Relaxed structures: SrAg2PbS4

A uniaxial stress strained SrAg2PbS4 along [100]. Positive strain is tensile. Indices refer to the conventional cell of the ordered crystal (I-42m). On the tetragonal axes of the simpler crystal in which Pb and Sr aren't told apart, [100] is of the type <110>. The atoms and the rest of the lattice relaxed, so that the only stress is the imposed one.

SrAg2PbS4 (I-42m), relaxed in r2SCAN (our DFT code):
{"group": "I-42m", "cell": {"a": 6.978, "c": 7.803}, "sites": [["Ag", "4d", 0, 0.5, 0.25], ["Pb", "2b", 0, 0, 0.5], ["S", "8i", 0.2269, 0.2269, 0.7233], ["Sr", "2a", 0, 0, 0]]}

SrAg2PbS4 (I-42m), relaxed in HISS (our DFT code) (doubtful: the cells may differ in a second way, such as a distortion that only some of them made, so their differences needn't come from the stated change):
{"group": "I-42m", "cell": {"a": 6.926, "c": 7.829}, "sites": [["Ag", "4d", 0, 0.5, 0.25], ["Pb", "2b", 0, 0, 0.5], ["S", "8i", 0.2342, 0.2342, 0.7349], ["Sr", "2a", 0, 0, 0]]}

SrAg2PbS4 (I-42m), relaxed in WC (SIESTA):
{"group": "I-42m", "cell": {"a": 6.961, "c": 7.644}, "sites": [["Ag", "4d", 0, 0.5, 0.25], ["Pb", "2b", 0, 0, 0.5], ["S", "8i", 0.2304, 0.2304, 0.7264], ["Sr", "2a", 0, 0, 0]]}

SrAg2PbS4 (I-42m), -1.5% uniaxial strain along [100], relaxed in r2SCAN (our DFT code):
{"group": "I222", "cell": {"a": 6.873, "b": 7.03, "c": 7.826}, "sites": [["Ag", "4i", 0, 0, 0.2505], ["Pb", "2d", 0, 0.5, 0], ["S", "8k", 0.2275, 0.2719, 0.7764], ["Sr", "2b", 0, 0.5, 0.5]]}

SrAg2PbS4 (I-42m), -1.5% uniaxial strain along [100], relaxed in PBEsol (our DFT code):
{"group": "I222", "cell": {"a": 6.786, "b": 6.948, "c": 7.679}, "sites": [["Ag", "4i", 0, 0, 0.2503], ["Pb", "2d", 0, 0.5, 0], ["S", "8k", 0.2311, 0.2682, 0.7728], ["Sr", "2b", 0, 0.5, 0.5]]}

SrAg2PbS4 (I-42m), -1.5% uniaxial strain along [100], relaxed in HSE06 (our DFT code) (doubtful: the cells may differ in a second way, such as a distortion that only some of them made, so their differences needn't come from the stated change):
{"group": "I222", "cell": {"a": 6.859, "b": 6.999, "c": 7.885}, "sites": [["Ag", "4i", 0, 0, 0.2504], ["Pb", "2d", 0, 0.5, 0], ["S", "8k", 0.2319, 0.2675, 0.7671], ["Sr", "2b", 0, 0.5, 0.5]]}

SrAg2PbS4 (I-42m), -0.75% uniaxial strain along [100], relaxed in r2SCAN (our DFT code):
{"group": "I222", "cell": {"a": 6.926, "b": 7.004, "c": 7.813}, "sites": [["Ag", "4i", 0, 0, 0.2502], ["Pb", "2d", 0, 0.5, 0], ["S", "8k", 0.2272, 0.2726, 0.7766], ["Sr", "2b", 0, 0.5, 0.5]]}

SrAg2PbS4 (I-42m), -0.75% uniaxial strain along [100], relaxed in PBEsol (our DFT code):
{"group": "I222", "cell": {"a": 6.837, "b": 6.919, "c": 7.667}, "sites": [["Ag", "4i", 0, 0, 0.2502], ["Pb", "2d", 0, 0.5, 0], ["S", "8k", 0.2308, 0.2689, 0.7732], ["Sr", "2b", 0, 0.5, 0.5]]}

SrAg2PbS4 (I-42m), -0.75% uniaxial strain along [100], relaxed in HSE06 (our DFT code) (doubtful: the cells may differ in a second way, such as a distortion that only some of them made, so their differences needn't come from the stated change):
{"group": "I222", "cell": {"a": 6.911, "b": 6.965, "c": 7.882}, "sites": [["Ag", "4i", 0, 0, 0.2502], ["Pb", "2d", 0, 0.5, 0], ["S", "8k", 0.2322, 0.2676, 0.7672], ["Sr", "2b", 0, 0.5, 0.5]]}

SrAg2PbS4 (I-42m), +0.75% uniaxial strain along [100], relaxed in r2SCAN (our DFT code):
{"group": "I222", "cell": {"a": 6.953, "b": 7.03, "c": 7.793}, "sites": [["Ag", "4i", 0, 0, 0.2498], ["Pb", "2b", 0, 0.5, 0.5], ["S", "8k", 0.2264, 0.2734, 0.7231], ["Sr", "2d", 0, 0.5, 0]]}

SrAg2PbS4 (I-42m), +0.75% uniaxial strain along [100], relaxed in PBEsol (our DFT code):
{"group": "I222", "cell": {"a": 6.86, "b": 6.941, "c": 7.648}, "sites": [["Ag", "4i", 0, 0, 0.2498], ["Pb", "2b", 0, 0.5, 0.5], ["S", "8k", 0.2303, 0.2694, 0.7267], ["Sr", "2d", 0, 0.5, 0]]}

SrAg2PbS4 (I-42m), +0.75% uniaxial strain along [100], relaxed in HSE06 (our DFT code):
{"group": "I222", "cell": {"a": 6.941, "b": 7.016, "c": 7.847}, "sites": [["Ag", "4i", 0, 0, 0.2498], ["Pb", "2b", 0, 0.5, 0.5], ["S", "8k", 0.2255, 0.2742, 0.7257], ["Sr", "2d", 0, 0.5, 0]]}

SrAg2PbS4 (I-42m), +1.5% uniaxial strain along [100], relaxed in r2SCAN (our DFT code):
{"group": "I222", "cell": {"a": 6.928, "b": 7.083, "c": 7.785}, "sites": [["Ag", "4i", 0, 0, 0.2495], ["Pb", "2b", 0, 0.5, 0.5], ["S", "8k", 0.2258, 0.2738, 0.723], ["Sr", "2d", 0, 0.5, 0]]}

SrAg2PbS4 (I-42m), +1.5% uniaxial strain along [100], relaxed in PBEsol (our DFT code):
{"group": "I222", "cell": {"a": 6.83, "b": 6.992, "c": 7.64}, "sites": [["Ag", "4i", 0, 0, 0.2497], ["Pb", "2b", 0, 0.5, 0.5], ["S", "8k", 0.23, 0.2694, 0.7268], ["Sr", "2d", 0, 0.5, 0]]}

SrAg2PbS4 (I-42m), +1.5% uniaxial strain along [100], relaxed in HISS (our DFT code) (doubtful: the cells may differ in a second way, such as a distortion that only some of them made, so their differences needn't come from the stated change):
{"group": "I222", "cell": {"a": 6.913, "b": 7.022, "c": 7.803}, "sites": [["Ag", "4i", 0, 0, 0.2497], ["Pb", "2b", 0, 0.5, 0.5], ["S", "8k", 0.2256, 0.2739, 0.726], ["Sr", "2d", 0, 0.5, 0]]}

SrAg2PbS4 (I-42m), +1.5% uniaxial strain along [100], relaxed in HSE06 (our DFT code):
{"group": "I222", "cell": {"a": 6.918, "b": 7.068, "c": 7.838}, "sites": [["Ag", "4i", 0, 0, 0.2495], ["Pb", "2b", 0, 0.5, 0.5], ["S", "8k", 0.2244, 0.275, 0.7251], ["Sr", "2d", 0, 0.5, 0]]}

SrAg2PbS4 (I-42m), +1.5% uniaxial strain along [100], relaxed in WC (SIESTA):
{"group": "I222", "cell": {"a": 6.903, "b": 7.064, "c": 7.626}, "sites": [["Ag", "4i", 0, 0, 0.2495], ["Pb", "2b", 0, 0.5, 0.5], ["S", "8k", 0.2297, 0.2698, 0.7264], ["Sr", "2d", 0, 0.5, 0]]}

SrAg2PbS4 (I-42m), +1.5% uniaxial strain along [100], other dimensions held, relaxed in r2SCAN (our DFT code):
{"group": "I222", "cell": {"a": 6.978, "b": 7.083, "c": 7.802}, "sites": [["Ag", "4i", 0, 0, 0.2497], ["Pb", "2b", 0, 0.5, 0.5], ["S", "8k", 0.2246, 0.2752, 0.7225], ["Sr", "2d", 0, 0.5, 0]]}

SrAg2PbS4 (I-42m), +1.5% uniaxial strain along [100], other dimensions held, relaxed in PBEsol (our DFT code):
{"group": "I222", "cell": {"a": 6.889, "b": 6.992, "c": 7.657}, "sites": [["Ag", "4i", 0, 0, 0.2498], ["Pb", "2b", 0, 0.5, 0.5], ["S", "8k", 0.2286, 0.271, 0.7261], ["Sr", "2d", 0, 0.5, 0]]}
